Relaxed structures from a DFT study of an O vacancy holding one H in amorphous In-Zn oxide (In:Zn = 5:1)

They can include metastable forms and reference structures, such as a clean host or a free molecule. Learned potentials proposed many of the starting structures, and made any amorphous part.

A periodic cell (HIn60O101Zn12, charge -1), relaxed in r2SCAN:
174
Lattice="13.2563 0 0 0 13.2563 0 0 0 13.2563" pbc="T T T"
O 5.763 4.996 0.02
O 2.39 1.97 0.061
In 11.857 6.177 0.107
O 7.5 12.142 0.1
In 1.496 8.318 0.167
O 3.073 12.407 0.158
O 10.007 1.577 0.33
In 1.05 3.45 0.814
O 3.087 9.702 0.826
O 10.695 11.896 0.753
O 9.853 5.894 0.928
O 7.389 7.339 0.9
O 11.336 8.182 0.894
O 0.148 9.946 0.93
In 11.814 0.558 1.042
In 4.098 0.965 1.039
O 2.833 6.795 1.111
Zn 9.327 8.064 1.064
In 4.052 5.008 1.219
O 7.824 3.593 1.28
O 0.55 12.989 1.253
In 1.727 11.242 1.393
In 6.419 11.151 1.615
O 12.995 5.086 1.842
O 13.009 2.237 1.949
O 4.918 3.023 1.999
In 3.984 8.325 2.034
In 9.309 2.327 2.17
O 2.386 4.161 2.341
O 5.286 12.878 2.314
O 0.93 7.875 2.43
Zn 1.408 5.984 2.451
O 4.981 6.478 2.617
In 12.353 8.709 2.69
O 5.754 9.431 2.697
O 2.864 1.122 2.755
O 10.585 0.685 2.875
In 10.028 11.802 2.887
In 6.89 7.37 3.05
O 8.877 7.947 3.031
O 7.928 11.771 2.967
In 0.831 0.774 3.119
In 6.67 3.728 3.063
In 9.7 5.84 3.076
O 10.333 3.832 3.237
O 10.804 9.934 3.242
O 2.534 11.241 3.315
In 12.373 3.727 3.358
O 7.679 1.917 3.461
O 7.698 5.461 3.538
In 3.608 2.903 3.676
In 6.844 0.09 3.847
O 12.797 12.476 3.769
O 11.274 7.075 3.95
In 3.77 12.819 3.994
O 3.46 8.499 4.119
Zn 1.578 8.071 4.292
O 5.077 4.304 4.433
O 2.014 6.091 4.468
O 12.98 1.992 4.605
In 4.137 6.44 4.562
In 9.905 8.721 4.7
O 0.161 9.329 4.676
In 0.958 11.32 4.707
In 5.15 9.68 4.777
In 11.461 0.47 4.91
O 4.812 1.248 4.866
O 5.431 11.776 4.912
O 1.944 0.005 5.031
O 6.043 7.766 5.006
O 10.254 12.079 4.981
O 12.605 4.718 5.248
O 2.509 2.97 5.477
O 7.762 0 5.786
In 1.364 4.695 5.972
In 11.564 6.476 5.996
O 7.854 3.663 6.091
O 9.407 6.74 6.079
O 8.614 9.594 6.077
In 1.036 1.416 6.255
In 5.94 4.583 6.292
O 10.537 1.854 6.357
O 4.403 6.091 6.543
H 0.158 7.226 6.489
In 9.008 11.565 6.502
Zn 11.771 3.399 6.608
O 11.203 8.546 6.615
O 1.466 10.717 6.62
In 4.053 1.859 6.732
O 12.76 0.018 6.845
In 8.276 1.788 6.791
In 5.96 12.655 6.833
In 13.223 9.192 6.851
O 4.807 9.59 6.859
In 5.675 7.675 7.205
O 0.293 3.076 7.332
In 8.859 5.078 7.315
O 6.143 1.455 7.485
O 10.969 4.909 7.537
O 6.944 5.939 7.507
O 1.886 5.696 7.626
O 4.599 3.657 7.653
In 9.14 8.228 7.675
O 4.18 12.368 7.746
O 2.429 1.304 7.919
In 3.189 10.42 7.947
Zn 0.438 11.971 7.908
O 7.362 11.675 7.999
In 11.138 0.743 8.131
O 10.174 12.154 8.105
O 7.208 8.432 8.501
O 12.781 10.34 8.616
O 9.095 1.325 8.715
In 3.598 5.276 8.75
O 1.975 8.81 8.768
In 0.764 6.89 8.881
O 7.757 3.841 9.001
In 5.926 2.881 9.124
O 9.183 6.325 9.138
O 4.912 6.988 9.096
In 1.019 2.409 9.231
In 6.419 10.206 9.181
O 1.921 11.744 9.176
O 9.886 9.039 9.475
In 3.409 13.217 9.539
O 12.532 1.222 9.574
In 11.88 8.591 9.567
In 8.745 12.52 9.629
In 6.892 5.963 9.665
O 4.475 9.989 9.733
O 13.096 5.13 9.773
In 11.038 5.303 9.768
O 2.374 3.766 10.008
O 4.756 1.581 10.121
O 5.202 4.606 10.212
O 2.393 6.467 10.222
In 3.558 8.19 10.283
In 0.866 10.39 10.438
In 8.745 2.631 10.48
O 10.635 3.405 10.524
O 7.698 10.978 10.566
O 2.065 1.137 10.721
Zn 12.135 13.097 10.98
O 7.826 0.77 11.116
In 9.267 7.862 11.061
O 4.638 12.319 11.065
O 10.287 12.678 11.077
Zn 5.951 0.38 11.437
In 1.255 5.188 11.406
O 12.428 9.435 11.367
In 3.469 2.648 11.508
O 10.829 6.539 11.488
O 7.478 6.89 11.473
O 2.35 9.483 11.624
Zn 11.926 2.743 11.677
O 0.27 11.965 11.659
O 7.782 3.849 11.832
Zn 4.622 5.62 11.781
O 4.548 7.512 12.021
In 4.019 10.74 12.26
O 12.603 1.169 12.442
Zn 7.752 10.461 12.364
In 1.353 0.272 12.52
O 13.077 4.067 12.501
O 3.043 4.512 12.562
O 0.448 6.782 12.584
O 5.213 1.731 12.725
O 9.308 9.298 12.685
In 9.146 13.157 12.738
Zn 6.198 7.965 12.786
Zn 6.485 3.091 13.112
O 5.891 9.972 13.065
In 11.52 10.098 13.083
In 7.952 5.418 13.249

A periodic cell (HIn60O101Zn12, charge -1), relaxed in HSE06:
174
Lattice="13.2563 0 0 0 13.2563 0 0 0 13.2563" pbc="T T T"
O 2.372 1.956 0.047
O 5.739 5.013 0.03
In 11.854 6.219 0.132
In 1.535 8.319 0.139
O 7.585 12.083 0.153
O 3.068 12.407 0.153
O 10.004 1.551 0.338
O 10.729 11.869 0.747
In 1.052 3.444 0.815
O 3.085 9.703 0.848
O 9.836 5.925 0.918
O 7.366 7.33 0.901
O 11.352 8.21 0.907
O 0.175 9.931 0.905
In 4.078 0.953 1.027
In 11.818 0.533 1.051
O 2.808 6.82 1.126
Zn 9.321 8.078 1.068
In 4.033 5.041 1.219
O 0.559 12.987 1.25
O 7.83 3.613 1.291
In 1.738 11.248 1.385
In 6.413 11.14 1.629
O 12.978 5.083 1.848
O 13.007 2.242 1.949
O 4.916 3.064 2.003
In 3.889 8.348 2.125
In 9.3 2.321 2.155
O 2.384 4.162 2.307
O 5.292 12.884 2.305
Zn 1.381 5.996 2.469
O 4.932 6.507 2.641
O 0.931 7.88 2.551
O 2.874 1.149 2.742
In 12.412 8.837 2.654
O 5.694 9.446 2.716
O 10.57 0.672 2.855
In 9.998 11.799 2.874
In 9.646 5.822 3.034
In 6.847 7.377 3.046
O 8.825 7.952 3.025
O 7.906 11.764 2.99
In 0.844 0.806 3.101
In 6.661 3.724 3.061
O 10.326 3.83 3.208
O 10.758 9.923 3.195
O 2.54 11.289 3.296
O 7.664 1.908 3.422
In 12.357 3.74 3.355
O 7.663 5.467 3.524
In 3.605 2.929 3.66
In 6.842 0.094 3.849
O 12.816 12.541 3.761
O 11.177 7.013 3.979
In 3.781 12.841 3.977
O 3.4 8.496 4.188
O 5.082 4.297 4.443
O 2.029 5.998 4.459
Zn 1.492 8.042 4.457
O 12.967 2.03 4.6
In 4.105 6.439 4.577
In 9.93 8.676 4.644
O 0.074 9.496 4.59
In 0.977 11.38 4.693
In 5.094 9.681 4.796
In 11.46 0.482 4.883
O 4.813 1.25 4.862
O 5.406 11.774 4.925
O 1.957 0.049 5.001
O 6.023 7.789 5.011
O 10.242 12.105 4.956
O 12.605 4.736 5.281
O 2.513 2.965 5.463
O 7.752 0.008 5.788
In 1.377 4.672 5.982
In 11.403 6.332 5.988
O 7.82 3.637 6.138
O 8.831 9.576 6.115
In 1.034 1.419 6.234
O 9.318 6.697 6.15
In 5.92 4.58 6.298
H 1.018 7.687 6.271
O 10.534 1.82 6.358
O 4.396 6.088 6.54
In 9.032 11.578 6.49
Zn 11.783 3.354 6.624
O 1.541 10.761 6.586
In 4.049 1.865 6.711
O 11.404 8.288 6.688
O 12.774 0.027 6.824
In 8.26 1.77 6.824
In 0.075 9.19 6.767
In 5.96 12.651 6.832
O 4.789 9.573 6.871
In 5.652 7.664 7.204
O 0.315 3.063 7.332
In 8.803 5.021 7.398
O 6.115 1.446 7.493
O 4.571 3.658 7.646
O 10.904 4.818 7.551
O 1.85 5.702 7.631
O 6.901 5.906 7.556
In 9.121 8.164 7.684
O 4.226 12.344 7.802
O 2.441 1.284 7.891
Zn 0.483 11.972 7.867
In 3.208 10.428 7.975
O 7.376 11.652 7.958
In 11.145 0.72 8.114
O 10.172 12.152 8.105
O 7.195 8.434 8.457
O 12.811 10.334 8.511
O 9.097 1.309 8.722
In 3.568 5.282 8.753
In 0.761 6.917 8.89
O 2.003 8.882 8.893
O 7.73 3.796 9.029
In 5.886 2.891 9.113
O 4.881 6.992 9.088
In 1.04 2.354 9.216
O 9.177 6.276 9.175
In 6.438 10.203 9.16
O 1.933 11.76 9.177
In 11.894 8.651 9.441
O 9.89 8.971 9.445
O 12.537 1.201 9.545
In 8.754 12.521 9.626
In 3.427 13.211 9.552
In 6.841 5.981 9.689
O 13.068 5.183 9.789
In 11.026 5.271 9.8
O 4.521 9.984 9.757
O 2.338 3.753 10.005
O 4.742 1.605 10.14
O 5.181 4.62 10.195
O 2.378 6.47 10.22
In 3.565 8.2 10.296
In 0.901 10.373 10.409
In 8.726 2.627 10.507
O 7.701 10.989 10.542
O 10.616 3.383 10.561
O 2.069 1.122 10.716
Zn 12.138 13.085 10.968
O 7.832 0.766 11.133
In 9.303 7.821 11.061
O 4.635 12.337 11.088
O 10.284 12.661 11.074
O 12.411 9.456 11.286
Zn 5.939 0.418 11.436
In 1.232 5.194 11.397
In 3.434 2.648 11.513
O 10.82 6.49 11.522
O 7.481 6.905 11.459
O 0.29 11.954 11.624
Zn 11.911 2.74 11.729
O 2.37 9.504 11.657
Zn 4.592 5.609 11.782
O 7.768 3.853 11.853
O 4.545 7.501 12.008
Zn 7.765 10.456 12.342
In 4.034 10.75 12.265
O 12.587 1.138 12.446
In 1.34 0.258 12.509
O 13.109 4.044 12.501
O 3.024 4.511 12.555
O 0.451 6.783 12.614
O 5.195 1.741 12.743
O 9.32 9.267 12.656
In 9.164 13.141 12.733
Zn 6.179 7.973 12.793
In 11.534 10.077 13.035
Zn 6.46 3.114 13.14
O 5.895 9.991 13.068
In 7.931 5.427 13.246

A periodic cell (HIn60O101Zn12, charge +1), relaxed in r2SCAN:
174
Lattice="13.2563 0 0 0 13.2563 0 0 0 13.2563" pbc="T T T"
O 2.446 1.961 0.007
In 7.982 5.492 0.01
O 5.752 5.003 0.062
In 1.488 8.322 0.145
O 3.117 12.397 0.129
O 10.084 1.627 0.188
In 11.843 6.143 0.168
In 1.099 3.482 0.703
O 10.686 11.954 0.715
O 3.066 9.703 0.818
O 7.383 7.359 0.941
O 11.299 8.198 0.926
O 0.15 9.903 0.932
In 11.868 0.579 1.017
O 9.84 5.918 1.008
In 4.128 1.024 1.063
Zn 9.293 8.105 1.102
O 7.837 3.627 1.225
In 3.994 5.104 1.191
O 2.693 6.841 1.171
O 0.6 13.01 1.206
In 1.714 11.241 1.399
In 6.386 11.118 1.58
O 13.05 2.268 1.869
O 12.961 5.162 1.872
O 4.903 3.085 2.023
In 9.316 2.363 2.083
O 2.344 4.173 2.249
In 3.805 8.337 2.169
O 5.281 12.859 2.316
Zn 1.36 6.022 2.523
O 4.89 6.473 2.657
O 0.903 7.929 2.726
In 12.319 8.71 2.746
O 5.627 9.422 2.698
O 10.569 0.725 2.786
O 2.934 1.169 2.795
O 7.935 11.772 2.858
In 10.043 11.836 2.877
In 6.794 7.386 3.049
In 0.876 0.795 3.07
In 6.654 3.756 3.054
In 9.671 5.827 3.107
O 8.796 7.943 3.055
O 10.334 3.826 3.214
O 10.744 9.936 3.215
In 12.382 3.734 3.312
O 2.465 11.2 3.336
O 7.687 1.947 3.393
In 3.523 3.065 3.617
O 7.662 5.483 3.572
In 6.867 0.106 3.746
O 12.767 12.503 3.658
O 11.224 7.118 4.036
In 3.761 12.756 3.984
O 3.28 8.412 4.22
O 2.149 5.809 4.403
O 13.024 2.023 4.532
O 5.111 4.216 4.562
Zn 1.379 7.934 4.628
In 4.138 6.431 4.658
In 9.816 8.69 4.652
In 0.859 11.344 4.748
In 11.482 0.524 4.823
In 4.969 9.606 4.821
O 1.909 0.001 4.944
O 5.388 11.639 4.919
O 6.001 7.768 5.034
O 13.203 9.442 4.996
O 10.232 12.159 4.968
O 4.904 0.973 5.061
O 12.58 4.664 5.262
O 2.53 2.927 5.465
O 7.762 0.078 5.674
H 0.483 7.08 5.792
In 1.348 4.649 5.949
O 7.911 3.797 6.108
In 11.758 6.498 6.051
In 1.057 1.392 6.194
O 10.518 1.862 6.292
O 9.647 7.005 6.252
O 9.097 9.662 6.277
In 6.018 4.711 6.388
In 8.963 11.682 6.479
Zn 11.773 3.381 6.616
O 12.719 0.04 6.705
In 8.279 1.869 6.675
In 4.088 2.021 6.669
O 4.421 6.101 6.663
O 1.434 10.996 6.731
In 5.878 12.799 6.671
O 4.331 9.32 6.788
In 13.225 9.486 7.154
In 8.944 5.207 7.269
O 0.299 2.985 7.359
In 5.529 7.717 7.409
O 6.199 1.532 7.467
O 7.083 6.161 7.528
O 10.963 4.853 7.58
O 1.892 5.615 7.612
O 4.656 3.704 7.725
O 12.263 7.718 7.688
O 2.548 1.17 7.846
In 8.827 8.236 7.827
O 7.359 11.912 7.908
In 11.149 0.746 8.035
In 3.053 10.371 8.002
O 4.571 12.003 8.075
Zn 0.53 12.323 8.088
O 10.125 12.134 8.218
O 6.937 8.886 8.364
O 9.135 1.436 8.637
In 0.738 6.927 8.703
O 1.454 8.922 8.716
O 12.624 10.818 8.703
In 3.529 5.165 8.84
O 7.642 3.897 9.012
In 1.099 2.209 9.198
In 5.9 2.78 9.186
O 9.159 6.362 9.19
In 6.124 10.659 9.204
O 5.054 6.705 9.341
O 1.978 11.719 9.312
O 12.736 0.81 9.362
O 9.693 9.084 9.487
In 8.506 12.824 9.532
In 3.553 13.107 9.595
O 4.319 9.76 9.676
In 10.999 5.348 9.786
O 13.008 5.52 9.81
In 7.05 5.848 9.807
In 10.839 10.718 9.756
O 2.153 3.748 10.046
O 2.358 6.521 10.13
O 4.847 1.404 10.195
O 4.866 4.215 10.447
In 0.723 10.299 10.443
In 8.766 2.766 10.468
O 10.719 3.351 10.459
In 3.651 8.049 10.484
O 7.688 11.161 10.477
O 2.176 1.073 10.694
O 4.883 12.066 11.009
O 10.321 12.5 10.951
Zn 12.198 13.128 11.006
O 7.917 0.904 11.137
In 9.46 7.905 11.152
O 11.993 9.68 11.2
In 1.163 5.278 11.375
In 3.513 2.7 11.458
O 7.548 7.001 11.508
O 10.666 6.322 11.637
O 2.275 9.406 11.605
Zn 6.055 0.218 11.681
O 7.733 4.054 11.724
O 0.277 11.918 11.715
Zn 4.667 5.563 11.792
Zn 11.739 2.811 11.942
O 4.527 7.417 12.23
Zn 7.706 10.526 12.253
In 3.969 10.695 12.297
O 12.643 1.202 12.377
In 1.417 0.249 12.485
O 12.97 4.167 12.537
O 0.358 6.877 12.546
O 2.885 4.556 12.596
O 9.266 9.39 12.713
In 9.197 13.128 12.697
O 5.308 1.698 12.766
Zn 6.242 7.992 12.795
O 5.917 9.974 13.03
Zn 6.492 3.152 13.071
In 11.51 10.099 13.154
O 7.391 12.275 13.224

A periodic cell (HIn60O101Zn12, charge +1), relaxed in HSE06:
174
Lattice="13.2563 0 0 0 13.2563 0 0 0 13.2563" pbc="T T T"
O 2.426 1.965 0.009
In 7.967 5.447 0.011
O 7.433 12.201 0.013
O 5.735 4.985 0.068
In 11.842 6.153 0.141
In 1.489 8.335 0.147
O 3.076 12.406 0.171
O 10.011 1.546 0.27
In 1.091 3.489 0.706
O 10.699 11.924 0.74
O 3.045 9.71 0.836
O 7.375 7.31 0.925
O 11.291 8.208 0.914
O 0.156 9.905 0.907
In 11.84 0.597 1.035
O 9.84 5.92 0.975
In 4.102 1.007 1.074
Zn 9.277 8.085 1.069
In 3.984 5.116 1.183
O 2.706 6.87 1.175
O 0.562 13.011 1.217
O 7.831 3.634 1.295
In 1.685 11.249 1.408
In 6.405 11.119 1.597
O 13.065 2.27 1.885
O 12.954 5.149 1.855
O 4.9 3.094 2.035
In 9.294 2.334 2.121
O 2.348 4.186 2.234
In 3.825 8.351 2.162
O 5.287 12.858 2.334
Zn 1.352 6.028 2.509
O 4.892 6.478 2.652
O 0.862 7.926 2.714
In 12.281 8.677 2.739
O 5.635 9.428 2.687
O 10.585 0.711 2.824
O 2.929 1.177 2.809
O 7.946 11.768 2.888
In 10.053 11.829 2.9
In 6.8 7.362 3.038
O 8.786 7.943 3.029
In 0.87 0.785 3.077
In 6.649 3.746 3.08
In 9.661 5.809 3.065
O 10.338 3.822 3.19
In 12.376 3.728 3.302
O 10.759 9.932 3.259
O 2.457 11.238 3.327
O 7.664 1.928 3.407
In 3.513 3.084 3.603
O 7.673 5.478 3.588
O 12.788 12.503 3.71
In 6.873 0.085 3.768
O 11.193 7.1 4.017
In 3.763 12.77 3.996
O 3.299 8.429 4.202
O 2.16 5.823 4.395
O 13.015 2.013 4.534
O 5.12 4.194 4.564
In 4.14 6.449 4.636
Zn 1.385 7.95 4.599
In 9.786 8.671 4.638
In 0.885 11.334 4.747
In 11.493 0.521 4.849
In 4.995 9.614 4.802
O 5.386 11.643 4.926
O 1.913 0.008 4.958
O 6.016 7.786 5.005
O 13.242 9.441 5.019
O 10.237 12.177 4.985
O 4.89 0.947 5.116
O 12.598 4.661 5.238
O 2.538 2.948 5.452
O 7.761 0.087 5.697
H 0.465 7.038 5.775
In 1.36 4.67 5.94
In 11.781 6.503 6.021
In 1.063 1.418 6.18
O 7.912 3.781 6.164
O 9.674 7.036 6.247
O 10.531 1.85 6.326
O 9.111 9.676 6.26
In 6.009 4.69 6.384
In 8.978 11.691 6.486
Zn 11.791 3.388 6.61
O 4.446 6.106 6.613
In 8.274 1.858 6.717
In 4.072 2.029 6.677
O 1.484 10.961 6.709
In 5.877 12.81 6.685
O 12.751 0.077 6.778
O 4.389 9.34 6.775
In 8.96 5.241 7.218
In 0 9.468 7.154
O 0.327 3.009 7.34
In 5.544 7.706 7.362
O 6.19 1.541 7.491
O 10.964 4.873 7.547
O 7.087 6.139 7.482
O 1.913 5.626 7.603
O 4.644 3.711 7.72
O 12.291 7.711 7.667
O 2.537 1.181 7.84
In 8.888 8.272 7.819
O 7.372 11.894 7.891
In 3.09 10.36 7.992
Zn 0.588 12.268 8.01
In 11.143 0.758 8.066
O 4.594 12.005 8.097
O 10.13 12.142 8.235
O 6.972 8.823 8.352
O 9.11 1.424 8.662
In 0.754 6.927 8.693
O 1.471 8.92 8.71
O 12.646 10.81 8.684
In 3.512 5.152 8.858
O 7.597 3.926 9.099
O 9.172 6.39 9.137
In 6.148 10.606 9.133
In 1.092 2.209 9.182
In 5.873 2.799 9.195
O 5.05 6.689 9.295
O 1.996 11.713 9.276
O 12.615 1.016 9.461
O 9.709 9.105 9.5
In 8.502 12.799 9.545
O 4.354 9.725 9.622
In 3.549 13.098 9.615
In 7.055 5.93 9.71
In 10.999 5.372 9.756
O 13.003 5.562 9.816
In 10.877 10.721 9.757
O 2.113 3.751 10.048
O 2.366 6.531 10.128
O 4.839 1.406 10.198
O 4.796 4.189 10.444
In 0.754 10.325 10.438
In 8.745 2.754 10.497
O 10.672 3.407 10.455
In 3.662 8.055 10.474
O 7.615 11.165 10.463
O 2.164 1.076 10.691
O 10.309 12.465 10.967
Zn 12.181 13.152 11.017
O 7.913 0.864 11.144
In 9.443 7.897 11.139
O 4.8 12.086 11.068
O 12.034 9.729 11.209
In 1.168 5.301 11.373
In 3.474 2.702 11.458
O 7.555 6.956 11.471
Zn 6.008 0.259 11.629
O 10.693 6.358 11.601
O 2.3 9.423 11.602
O 0.306 11.967 11.661
Zn 11.838 2.832 11.8
O 7.759 3.934 11.842
Zn 4.676 5.537 11.787
O 4.545 7.398 12.187
Zn 7.67 10.507 12.234
O 12.608 1.216 12.41
In 3.958 10.712 12.356
In 1.398 0.268 12.499
O 13.002 4.174 12.516
O 2.865 4.557 12.602
O 0.37 6.88 12.568
O 9.243 9.361 12.684
In 9.187 13.086 12.715
O 5.277 1.679 12.794
Zn 6.244 7.971 12.785
Zn 6.474 3.115 13.149
O 5.893 9.958 13.052
In 11.512 10.097 13.155

A periodic cell (HIn60O101Zn12, charge +1), relaxed in r2SCAN:
174
Lattice="13.2563 0 0 0 13.2563 0 0 0 13.2563" pbc="T T T"
O 2.418 1.965 0.014
O 5.776 5.04 0.025
In 7.979 5.514 0.038
O 3.083 12.41 0.023
In 11.891 6.103 0.242
In 1.44 8.321 0.231
O 9.958 1.522 0.262
O 10.683 11.927 0.726
O 3.076 9.732 0.768
In 1.151 3.433 0.882
O 7.356 7.397 0.932
O 11.306 8.213 0.925
O 0.12 9.969 0.909
In 11.825 0.632 0.964
In 4.098 0.96 1.001
O 9.84 5.952 1.002
Zn 9.293 8.103 1.039
O 7.843 3.655 1.237
In 4.045 5.078 1.211
O 2.749 6.815 1.172
O 0.56 13.035 1.181
In 1.715 11.27 1.34
In 6.413 11.142 1.524
O 13.012 2.259 1.914
O 4.94 3.105 1.984
O 12.941 5.21 2.024
In 3.988 8.351 1.97
In 9.296 2.338 2.107
O 5.277 12.871 2.268
O 2.401 4.216 2.379
Zn 1.375 6.051 2.548
O 0.875 7.967 2.528
O 4.959 6.492 2.621
O 2.882 1.166 2.705
In 12.297 8.755 2.729
O 5.715 9.478 2.668
O 10.599 0.732 2.817
O 7.939 11.825 2.844
In 10.052 11.857 2.888
O 8.829 7.983 3.014
In 0.832 0.782 3.075
In 6.673 3.801 3.063
In 9.671 5.845 3.09
In 6.836 7.439 3.06
O 10.297 3.835 3.224
O 10.781 9.977 3.322
O 2.462 11.271 3.288
O 7.671 1.977 3.417
In 12.338 3.716 3.354
In 3.647 2.939 3.642
O 7.675 5.53 3.598
In 6.848 0.131 3.743
O 12.763 12.486 3.692
In 3.753 12.82 3.935
O 3.41 8.494 4.019
O 11.18 7.14 4.071
Zn 1.54 8.175 4.381
O 5.113 4.311 4.513
O 1.978 6.163 4.529
O 13.002 2.03 4.566
In 4.109 6.488 4.564
In 9.771 8.71 4.665
In 0.91 11.397 4.748
In 5.003 9.684 4.779
O 1.927 0.065 4.933
In 11.472 0.52 4.851
O 4.822 1.201 4.867
O 0.145 9.409 4.91
O 5.371 11.755 4.915
O 6.034 7.854 5.037
O 10.191 12.177 4.989
O 12.586 4.703 5.257
O 2.517 3.008 5.427
O 7.721 0.105 5.687
In 1.35 4.697 5.936
In 11.54 6.37 6.028
O 7.908 3.85 6.127
In 1.067 1.407 6.23
O 10.494 1.883 6.3
In 6.055 4.848 6.33
O 9.53 6.968 6.331
O 8.988 9.649 6.27
O 4.408 6.157 6.545
In 8.92 11.68 6.486
In 4.082 2.094 6.64
Zn 11.793 3.348 6.594
O 12.699 0.058 6.693
In 8.256 1.901 6.693
O 4.224 9.414 6.714
O 1.437 11.092 6.744
In 5.873 12.809 6.71
O 12.786 7.569 7.072
In 0.08 9.527 7.102
O 0.328 3.039 7.305
O 6.125 1.544 7.419
In 5.411 7.803 7.393
In 8.915 5.143 7.453
O 4.701 3.799 7.632
O 10.998 4.832 7.581
O 1.799 5.614 7.656
O 7.047 6.209 7.722
O 2.572 1.246 7.838
In 8.613 8.213 7.816
O 7.327 11.925 7.934
In 11.121 0.736 8.039
In 3.041 10.441 8.051
O 4.53 12.06 8.089
O 10.122 12.08 8.205
Zn 0.458 12.396 8.172
O 6.799 9.015 8.318
O 9.113 1.344 8.614
O 1.479 8.938 8.742
O 12.6 10.763 8.655
In 3.558 5.276 8.758
In 0.677 6.936 8.751
O 7.778 3.729 8.956
In 5.886 2.871 9.103
O 4.601 7.03 9.147
In 1.046 2.509 9.243
O 12.761 0.805 9.309
O 9.247 6.176 9.331
In 6.043 10.736 9.289
O 1.94 11.777 9.344
O 9.773 8.914 9.369
In 8.512 12.771 9.543
In 3.481 13.242 9.543
H 12.367 6.744 9.619
In 10.785 10.645 9.705
In 11.219 5.166 9.802
O 2.614 3.748 9.927
O 4.22 9.906 9.876
In 7.213 5.606 10.008
O 13.155 4.127 10.127
O 4.841 1.531 10.177
O 5.309 4.627 10.23
O 2.135 6.494 10.207
O 10.692 3.222 10.423
In 0.663 10.315 10.442
O 7.741 11.063 10.445
In 8.783 2.669 10.528
In 3.419 8.101 10.476
O 2.097 1.174 10.68
O 4.892 12.189 10.95
O 10.301 12.442 10.94
Zn 12.137 13.174 10.956
In 9.61 7.764 11.086
O 7.906 0.845 11.152
O 11.946 9.634 11.155
In 3.525 2.655 11.498
In 1.224 5.187 11.494
O 7.63 6.997 11.532
Zn 6.041 0.308 11.61
Zn 12.173 2.955 11.585
O 10.83 6.193 11.642
O 2.148 9.424 11.645
O 7.772 4.066 11.712
O 0.179 11.932 11.694
Zn 4.661 5.608 11.762
O 4.503 7.469 12.151
Zn 7.72 10.426 12.221
In 3.964 10.7 12.158
O 12.612 1.247 12.328
In 1.344 0.266 12.437
O 3.038 4.532 12.556
O 0.38 6.845 12.576
O 9.311 9.318 12.625
O 5.285 1.743 12.749
Zn 6.246 7.984 12.711
In 9.189 13.04 12.71
O 13.064 4.196 12.786
O 5.884 9.963 12.97
Zn 6.488 3.181 13.11
In 11.504 10.108 13.11
O 7.399 12.181 13.191
